Relaxed structures from a DFT study of Cl on O's site in amorphous In-Ga-Zn oxide (In:Ga:Zn = 2:1:2)

They can include metastable forms and reference structures, such as a clean host or a free molecule. Learned potentials proposed many of the starting structures, and made any amorphous part.

A periodic cell (ClGa14In28O90Zn28, charge +1), relaxed in r2SCAN:
161
Lattice="12.6937 0 0 0 12.6937 0 0 0 12.6937" pbc="T T T"
Zn 12.264 4.346 0.055
O 9.972 0.342 0.211
In 10.436 9.132 0.201
Zn 6.805 9.949 0.277
O 8.783 10.527 0.433
O 3.871 6.438 0.502
O 6.991 8.048 0.482
Ga 5.636 6.691 0.559
O 0.377 12.572 0.613
O 2.803 1.791 1.21
In 2.804 4.763 1.211
Ga 4.642 2.041 1.346
In 1.119 10.681 1.297
O 2.42 9.039 1.374
O 5.844 11.278 1.364
In 11.544 1.166 1.464
O 4.739 3.864 1.559
Ga 9.09 11.971 1.581
O 11.906 5.154 1.723
In 12.306 7.301 1.711
O 12.033 9.679 1.787
In 8.114 2.815 1.931
O 10.093 7.833 1.859
In 8.212 7.066 2.044
O 7.954 0.739 2.135
O 1.639 6.509 2.107
O 6.315 6.157 2.196
O 10.167 2.694 2.3
In 4.082 10.628 2.33
O 10.591 12.198 2.735
O 5.206 1.032 2.76
Ga 2.861 7.802 2.802
O 4.564 8.68 2.752
Ga 10.729 4.348 2.881
O 2.27 11.485 2.908
Ga 6.497 12.287 2.875
O 2.23 3.821 3.035
In 1.968 1.718 3.086
O 9.295 5.503 3.145
O 12.671 1.529 3.167
O 8.088 11.262 3.159
O 7.211 3.727 3.461
In 5.248 4.667 3.494
Zn 11.375 10.471 3.457
In 0.962 5.276 3.712
O 12.225 7 3.827
O 7.714 8.18 3.761
O 3.805 6.374 3.88
Zn 10.251 7.275 3.933
In 9.253 0.494 4.084
In 5.741 7.628 4.06
O 5.187 11.452 4.088
O 11.904 4.134 4.363
O 2.01 8.535 4.389
O 10.385 9.123 4.597
In 8.504 9.899 4.646
Zn 1.925 10.69 4.674
In 4.719 0.782 4.837
O 7.254 0.851 4.846
Zn 11.94 2.134 4.835
O 4.928 3.005 4.884
Zn 8.192 5.311 4.897
O 2.655 1.118 4.963
Zn 0.028 8.544 5.016
O 12.647 10.588 4.994
O 10.029 2.097 5.11
Zn 6.892 2.743 5.073
O 6.324 5.838 5.081
O 9.82 6.196 5.63
O 9.597 11.863 5.689
O 1.225 5.621 5.793
In 3.021 7.273 5.816
In 11.775 5.478 6.027
O 4.965 8.276 5.997
O 7.195 10.436 6.136
O 12.642 0.932 6.243
O 3.033 10.82 6.223
In 5.062 10.464 6.284
O 7.942 3.787 6.359
Ga 1.69 1.419 6.515
Zn 4.126 3.705 6.48
In 11.559 11.673 6.543
O 11.991 7.569 6.562
In 7.602 12.518 6.632
Ga 9.516 2.849 6.669
O 5.375 12.627 6.667
O 3.704 5.567 6.91
Zn 6.013 6.725 6.871
O 2.15 3.155 7.119
In 9.976 7.747 7.057
O 10.952 3.861 7.219
O 7.837 7.706 7.171
Ga 1.991 5.001 7.487
O 2.04 8.134 7.517
O 5.065 2.583 7.737
O 8.573 1.661 7.805
Zn 2.134 10.192 7.782
O 9.932 9.645 7.862
O 0.276 10.776 8.035
O 2.303 0.707 8.132
Zn 4.328 0.741 8.094
In 7.823 9.643 8.1
In 6.881 3.36 8.232
Zn 0.295 7.636 8.183
O 6.47 5.454 8.34
O 0.474 5.629 8.451
O 5.893 10.52 8.527
O 8.163 11.812 8.507
O 11.037 12.362 8.546
Zn 0.61 12.5 8.813
O 10.084 6.491 8.914
Zn 8.015 6.614 8.857
Ga 9.518 0.574 9.08
In 11.321 4.482 9.124
Zn 2.202 2.642 9.177
Zn 11.252 10.205 9.182
O 4.643 7.381 9.262
Zn 2.849 7.978 9.272
O 2.894 4.66 9.359
O 3.146 9.955 9.462
O 5.401 0.549 9.722
O 0.325 3.217 9.736
In 4.853 5.423 9.729
O 12.04 8.348 9.703
O 7.323 8.347 9.784
Ga 6.765 12.014 9.764
Cl 8.7 4.165 9.872
In 5.322 9.218 10.053
O 10.42 1.903 10.171
O 5.737 3.518 10.328
O 8.317 0.349 10.616
O 0.495 0.439 10.638
In 1.289 5.328 10.554
Ga 10.921 7.09 10.607
O 3.057 1.965 10.788
Ga 4.881 1.954 10.808
Ga 12.139 1.977 10.769
O 1.976 7.319 10.894
O 11.755 5.406 10.962
Zn 0.576 8.659 11.208
O 10.831 10.585 11.159
Zn 2.994 10.524 11.271
O 6.423 10.986 11.27
Zn 7.685 7.441 11.415
Zn 9.266 11.652 11.531
O 6.297 5.944 11.622
O 9.53 7.672 11.616
Zn 6.974 4.157 11.711
Zn 12.314 11.678 11.664
Zn 9.196 1.806 11.754
O 1.087 10.36 11.826
O 4.448 9.187 11.927
In 2.038 0.814 12.228
O 1.494 4.463 12.389
O 12.041 7.775 12.4
Zn 5.251 12.168 12.369
O 5.452 1.438 12.497
O 12.025 2.456 12.528
Zn 3.029 8.005 12.476
O 3.337 11.902 12.555
O 8.202 3.162 12.65

A periodic cell (ClGa14In28O90Zn28, charge +1), relaxed in HSE06:
161
Lattice="12.6937 0 0 0 12.6937 0 0 0 12.6937" pbc="T T T"
Zn 12.281 4.336 0.044
O 9.977 0.351 0.227
In 10.44 9.133 0.2
Zn 6.816 9.972 0.285
O 3.889 6.439 0.51
O 6.981 8.064 0.5
O 8.797 10.537 0.453
Ga 5.653 6.677 0.559
O 0.39 12.557 0.621
O 2.804 1.756 1.243
In 2.795 4.799 1.221
In 1.138 10.659 1.291
Ga 4.633 2.045 1.365
O 2.411 9.01 1.372
O 5.838 11.289 1.383
In 11.558 1.167 1.454
O 4.699 3.866 1.592
Ga 9.103 11.981 1.595
O 11.891 5.183 1.686
In 12.297 7.311 1.707
O 10.078 7.846 1.849
O 12.044 9.683 1.784
In 8.147 2.802 1.925
O 1.629 6.514 2.123
In 8.203 7.095 2.055
O 7.974 0.742 2.153
O 6.325 6.162 2.199
O 10.191 2.727 2.259
In 4.11 10.632 2.381
O 10.593 12.214 2.747
O 5.229 1.049 2.774
Ga 10.728 4.38 2.846
Ga 2.85 7.808 2.813
O 4.543 8.691 2.79
O 2.283 11.425 2.907
Ga 6.512 12.304 2.888
O 2.184 3.851 3.016
In 1.955 1.776 3.097
O 9.293 5.525 3.133
O 12.675 1.53 3.152
O 8.096 11.273 3.176
O 7.221 3.717 3.433
In 5.269 4.668 3.489
Zn 11.379 10.477 3.453
In 0.947 5.303 3.721
O 12.211 7.01 3.815
O 7.686 8.196 3.76
O 3.812 6.374 3.882
Zn 10.243 7.293 3.932
In 9.259 0.467 4.108
In 5.728 7.619 4.056
O 5.203 11.472 4.096
O 11.887 4.155 4.334
O 1.997 8.504 4.41
O 10.365 9.142 4.574
In 8.491 9.896 4.645
Zn 1.917 10.655 4.676
In 4.714 0.784 4.833
Zn 11.927 2.147 4.803
O 7.271 0.838 4.855
O 4.937 3.01 4.879
Zn 8.197 5.298 4.876
O 2.661 1.147 4.95
Zn 6.9 2.731 5.043
Zn 0.004 8.54 5.03
O 12.64 10.587 5.008
O 10.025 2.091 5.097
O 6.33 5.835 5.064
O 9.802 6.213 5.628
O 9.617 11.868 5.714
O 1.177 5.604 5.795
In 3.038 7.279 5.821
In 11.739 5.476 5.998
O 4.971 8.271 5.992
O 7.199 10.431 6.139
O 12.652 0.954 6.223
O 3.053 10.787 6.209
O 7.948 3.769 6.344
In 5.074 10.463 6.304
Ga 1.697 1.432 6.509
Zn 4.123 3.705 6.475
In 11.591 11.72 6.544
O 11.958 7.551 6.566
In 7.606 12.506 6.631
Ga 9.522 2.838 6.662
O 5.379 12.632 6.654
Zn 6.048 6.727 6.847
O 3.669 5.566 6.898
O 2.151 3.16 7.114
In 9.959 7.718 7.095
O 10.937 3.88 7.214
O 7.828 7.702 7.188
Ga 1.966 4.999 7.47
O 2.035 8.108 7.519
O 5.087 2.601 7.735
O 8.591 1.648 7.791
Zn 2.138 10.159 7.761
O 9.892 9.595 7.904
O 0.294 10.801 8.024
O 2.33 0.723 8.114
Zn 4.363 0.757 8.094
In 7.808 9.638 8.11
In 6.895 3.37 8.206
Zn 0.281 7.621 8.175
O 6.46 5.445 8.332
O 0.482 5.626 8.467
O 5.882 10.493 8.518
O 8.128 11.811 8.504
O 11.007 12.317 8.54
Zn 0.717 12.47 8.841
O 10.068 6.467 8.929
Zn 7.989 6.617 8.875
Ga 9.515 0.558 9.072
In 11.343 4.496 9.109
Zn 2.195 2.66 9.187
Zn 11.23 10.224 9.171
O 4.637 7.357 9.31
Zn 2.854 7.975 9.277
O 2.883 4.661 9.359
O 3.147 9.948 9.444
O 5.413 0.564 9.734
O 0.306 3.208 9.724
In 4.841 5.398 9.703
O 12.027 8.346 9.694
Cl 8.691 4.122 9.842
O 7.309 8.343 9.796
Ga 6.768 12.023 9.785
In 5.316 9.207 10.047
O 10.422 1.869 10.175
O 5.71 3.529 10.34
O 8.332 0.323 10.612
O 0.506 0.432 10.638
In 1.295 5.344 10.556
Ga 10.918 7.09 10.605
O 3.046 1.963 10.796
Ga 4.868 1.96 10.822
Ga 12.139 1.962 10.757
O 11.761 5.41 10.945
O 1.964 7.323 10.894
Zn 0.556 8.652 11.203
O 10.847 10.582 11.176
Zn 2.992 10.519 11.257
O 6.415 10.993 11.275
Zn 7.689 7.463 11.439
O 6.337 5.944 11.646
O 9.536 7.691 11.608
Zn 9.293 11.653 11.552
Zn 9.189 1.794 11.744
Zn 6.982 4.149 11.694
Zn 12.34 11.667 11.673
O 1.098 10.341 11.832
O 4.435 9.194 11.901
In 2.035 0.821 12.244
O 1.511 4.489 12.385
O 12.032 7.776 12.408
Zn 5.24 12.173 12.383
O 5.431 1.452 12.51
O 12.073 2.438 12.519
Zn 3.042 7.998 12.476
O 3.33 11.923 12.508
O 8.19 3.141 12.648

A periodic cell (ClGa14In28O90Zn28, charge -1), relaxed in r2SCAN:
161
Lattice="12.6937 0 0 0 12.6937 0 0 0 12.6937" pbc="T T T"
Zn 12.077 4.407 0.058
O 10.032 0.29 0.169
Cl 9.037 5.295 0.211
In 10.464 9.104 0.214
Zn 6.849 9.963 0.285
O 3.845 6.374 0.436
O 8.799 10.521 0.408
Ga 5.597 6.756 0.514
O 6.981 8.071 0.474
O 0.404 12.579 0.584
O 2.761 1.763 1.184
In 2.688 4.74 1.152
In 1.149 10.643 1.222
Ga 4.604 2.035 1.339
O 2.215 8.85 1.263
In 11.56 1.18 1.427
O 5.866 11.277 1.364
O 4.632 3.854 1.521
Ga 9.12 11.955 1.553
In 8.126 2.803 1.716
In 12.296 7.259 1.713
O 12.018 9.709 1.724
O 11.888 5.074 1.856
O 10.106 7.836 1.886
In 8.243 6.958 2.043
O 7.992 0.722 2.081
O 1.611 6.425 2.125
O 6.247 6.205 2.169
O 10.131 2.684 2.314
In 4.137 10.685 2.405
O 5.169 0.993 2.729
Ga 2.806 7.781 2.738
O 4.491 8.697 2.672
O 10.62 12.19 2.703
O 2.263 11.407 2.871
Ga 6.549 12.324 2.865
O 2.155 3.808 3.011
Ga 10.672 4.311 3.032
In 1.954 1.729 3.072
O 8.116 11.253 3.135
O 12.652 1.534 3.157
O 7.139 3.646 3.229
In 5.259 4.672 3.416
O 9.297 5.524 3.366
Zn 11.367 10.427 3.43
In 0.863 5.242 3.738
O 7.675 8.173 3.702
O 3.814 6.396 3.835
O 12.246 7.042 3.811
In 9.296 0.517 4.033
Zn 10.299 7.201 4.041
In 5.706 7.626 3.994
O 5.236 11.467 4.097
O 1.986 8.544 4.337
O 11.87 4.136 4.541
O 10.374 9.095 4.594
In 8.488 9.858 4.604
Zn 1.908 10.643 4.654
In 4.764 0.837 4.817
O 7.273 0.866 4.754
O 2.684 1.089 4.916
Zn 12.005 2.122 4.872
Zn 6.983 2.808 4.946
O 4.986 3.024 4.855
Zn 0.005 8.523 5.046
O 12.631 10.577 4.984
O 10.092 2.086 5.086
Zn 8.219 5.443 5.127
O 6.321 5.835 5.061
In 2.986 7.263 5.743
O 9.632 11.879 5.651
O 1.308 5.625 5.768
O 9.926 6.142 5.805
O 4.929 8.304 5.924
O 7.197 10.472 6.084
O 3.029 10.847 6.186
O 0.034 0.931 6.266
O 7.985 3.775 6.292
In 5.061 10.49 6.267
In 11.881 5.37 6.405
Ga 1.79 1.423 6.507
Zn 4.344 3.737 6.522
In 11.571 11.669 6.54
Ga 9.559 2.848 6.63
O 11.997 7.571 6.607
In 7.626 12.554 6.566
O 5.4 12.668 6.636
O 3.827 5.606 6.856
Zn 5.823 6.679 6.86
O 2.334 3.146 7.064
In 9.973 7.726 7.141
O 7.799 7.754 7.097
O 10.838 3.836 7.487
Ga 2.129 4.984 7.467
O 2.071 8.168 7.456
O 8.648 1.561 7.681
O 5.316 2.649 7.761
Zn 2.154 10.199 7.753
O 9.936 9.651 7.868
In 7.801 9.668 8.041
O 0.296 10.792 8.042
O 2.398 0.706 8.122
Zn 4.463 0.868 8.086
Zn 0.368 7.62 8.186
O 0.556 5.622 8.289
In 7.132 3.442 8.41
O 6.447 5.476 8.357
O 8.137 11.788 8.447
O 5.848 10.535 8.482
O 11.067 12.372 8.544
Zn 7.804 6.759 8.835
Zn 0.652 12.537 8.794
Ga 9.523 0.536 9.003
O 9.765 6.465 9.003
Zn 2.324 2.615 9.174
O 4.637 7.375 9.169
Zn 2.824 7.917 9.241
Zn 11.281 10.153 9.185
O 2.916 4.666 9.329
In 9.974 4.262 9.41
O 3.121 9.916 9.442
O 5.483 0.579 9.727
O 0.542 3.154 9.735
O 11.982 8.239 9.658
Ga 6.771 11.976 9.74
In 4.842 5.433 9.786
O 7.26 8.44 9.779
In 5.262 9.22 10.012
O 10.381 2.049 10.075
O 5.764 3.567 10.404
In 1.041 5.158 10.374
O 8.405 0.251 10.553
O 0.458 0.478 10.617
Ga 10.838 7.011 10.585
Ga 12.152 2.093 10.689
O 3.155 1.931 10.796
O 11.457 5.223 10.805
O 1.863 7.199 10.773
Ga 4.986 1.966 10.85
O 10.895 10.558 11.134
Zn 0.506 8.561 11.196
O 6.365 10.957 11.248
Zn 2.934 10.42 11.271
Zn 7.709 7.514 11.418
O 9.53 7.958 11.428
O 6.261 6.019 11.548
Zn 9.316 11.568 11.489
Zn 12.316 11.71 11.639
Zn 9.249 1.706 11.698
Zn 7.077 4.269 11.707
O 1.019 10.296 11.758
O 4.351 9.067 11.872
In 2.066 0.786 12.17
O 7.844 2.717 12.41
O 1.301 4.579 12.353
O 11.996 7.616 12.38
Zn 2.908 7.865 12.379
Zn 5.184 12.096 12.363
O 5.375 1.332 12.531
O 11.841 2.499 12.461
O 3.268 11.804 12.567

A periodic cell (ClGa14In28O90Zn28, charge -1), relaxed in HSE06:
161
Lattice="12.6937 0 0 0 12.6937 0 0 0 12.6937" pbc="T T T"
Zn 12.102 4.392 0.055
O 10.035 0.304 0.18
Cl 9.02 5.322 0.201
In 10.462 9.102 0.216
Zn 6.857 9.98 0.297
O 3.852 6.37 0.439
O 8.808 10.533 0.431
Ga 5.604 6.737 0.505
O 6.961 8.08 0.481
O 0.415 12.563 0.589
O 2.771 1.719 1.223
In 2.679 4.769 1.164
In 1.154 10.618 1.217
O 2.174 8.81 1.254
In 11.572 1.179 1.417
Ga 4.601 2.035 1.364
O 5.869 11.29 1.388
O 4.591 3.849 1.563
Ga 9.133 11.969 1.564
In 8.155 2.791 1.723
In 12.294 7.273 1.71
O 12.015 9.717 1.724
O 11.88 5.107 1.829
O 10.088 7.845 1.878
In 8.235 6.968 2.037
O 8.012 0.725 2.099
O 1.601 6.427 2.14
O 6.251 6.197 2.16
O 10.159 2.721 2.268
In 4.171 10.695 2.45
Ga 2.788 7.789 2.743
O 4.465 8.708 2.688
O 10.623 12.204 2.71
O 5.194 1.005 2.751
O 2.28 11.345 2.858
Ga 6.569 12.344 2.888
O 2.101 3.827 2.991
Ga 10.674 4.341 2.999
O 12.656 1.528 3.142
In 1.943 1.772 3.085
O 7.146 3.631 3.215
O 8.131 11.267 3.16
In 5.281 4.667 3.415
O 9.294 5.538 3.35
Zn 11.363 10.433 3.436
In 0.848 5.267 3.742
O 7.637 8.179 3.68
O 3.817 6.396 3.831
O 12.234 7.059 3.799
Zn 10.293 7.214 4.036
In 5.684 7.614 3.977
In 9.31 0.48 4.063
O 5.254 11.482 4.112
O 1.974 8.518 4.354
O 11.855 4.16 4.517
O 10.344 9.11 4.576
In 8.459 9.833 4.591
Zn 1.901 10.611 4.648
In 4.76 0.839 4.82
O 7.295 0.846 4.76
Zn 11.989 2.143 4.836
O 2.689 1.115 4.908
Zn 6.988 2.787 4.932
O 4.994 3.023 4.857
O 6.324 5.832 5.038
O 12.626 10.577 4.999
O 10.08 2.092 5.059
Zn 8.223 5.418 5.104
Zn 12.678 8.52 5.064
In 2.996 7.261 5.742
O 9.673 11.9 5.69
O 1.278 5.62 5.765
O 9.912 6.152 5.798
O 4.93 8.304 5.904
O 7.208 10.465 6.085
O 0.046 0.97 6.244
O 3.052 10.82 6.165
O 7.988 3.76 6.282
In 5.074 10.49 6.275
In 11.864 5.373 6.388
Ga 1.799 1.449 6.505
Zn 4.353 3.744 6.526
In 11.626 11.741 6.549
Ga 9.559 2.833 6.618
O 11.959 7.558 6.615
In 7.643 12.537 6.566
O 5.415 12.671 6.623
O 3.804 5.61 6.844
Zn 5.857 6.69 6.832
O 2.341 3.159 7.06
O 7.766 7.744 7.107
In 9.941 7.694 7.168
O 10.826 3.846 7.467
Ga 2.116 4.989 7.458
O 2.056 8.137 7.455
O 8.674 1.537 7.662
Zn 2.162 10.154 7.718
O 5.346 2.669 7.766
O 9.876 9.584 7.921
O 0.332 10.834 8.024
O 2.444 0.734 8.106
Zn 4.517 0.885 8.084
In 7.776 9.657 8.051
Zn 0.344 7.598 8.185
O 0.551 5.61 8.288
In 7.149 3.467 8.404
O 6.427 5.473 8.351
O 5.832 10.51 8.473
O 8.098 11.783 8.452
O 11.02 12.295 8.555
Zn 0.833 12.485 8.843
Zn 7.771 6.762 8.85
Ga 9.517 0.516 8.994
O 9.732 6.446 9.014
Zn 2.336 2.641 9.19
O 4.625 7.361 9.204
Zn 2.821 7.915 9.245
Zn 11.233 10.187 9.175
O 2.914 4.675 9.327
In 9.986 4.255 9.394
O 3.114 9.915 9.422
O 5.491 0.588 9.747
O 0.547 3.157 9.741
O 11.959 8.244 9.65
In 4.839 5.423 9.782
O 7.24 8.438 9.792
Ga 6.769 11.981 9.759
In 5.248 9.211 10.007
O 10.397 2.04 10.066
O 5.743 3.573 10.42
In 1.04 5.16 10.37
O 8.421 0.237 10.548
O 0.483 0.468 10.615
Ga 10.822 7.014 10.576
Ga 12.166 2.076 10.676
O 3.149 1.927 10.813
O 11.446 5.228 10.784
O 1.839 7.199 10.765
Ga 4.977 1.971 10.869
Zn 0.479 8.556 11.188
O 10.903 10.558 11.155
Zn 2.93 10.417 11.257
O 6.362 10.964 11.257
Zn 7.707 7.529 11.438
O 9.53 7.968 11.429
O 6.264 6.015 11.547
Zn 9.333 11.572 11.512
Zn 12.34 11.698 11.642
Zn 9.246 1.701 11.68
Zn 7.089 4.263 11.69
O 4.329 9.069 11.847
O 1.028 10.28 11.762
In 2.069 0.788 12.194
O 1.319 4.597 12.347
O 7.874 2.731 12.426
O 11.983 7.623 12.391
Zn 2.908 7.851 12.373
Zn 5.186 12.108 12.382
O 5.373 1.352 12.55
O 11.898 2.479 12.454
O 3.275 11.823 12.518
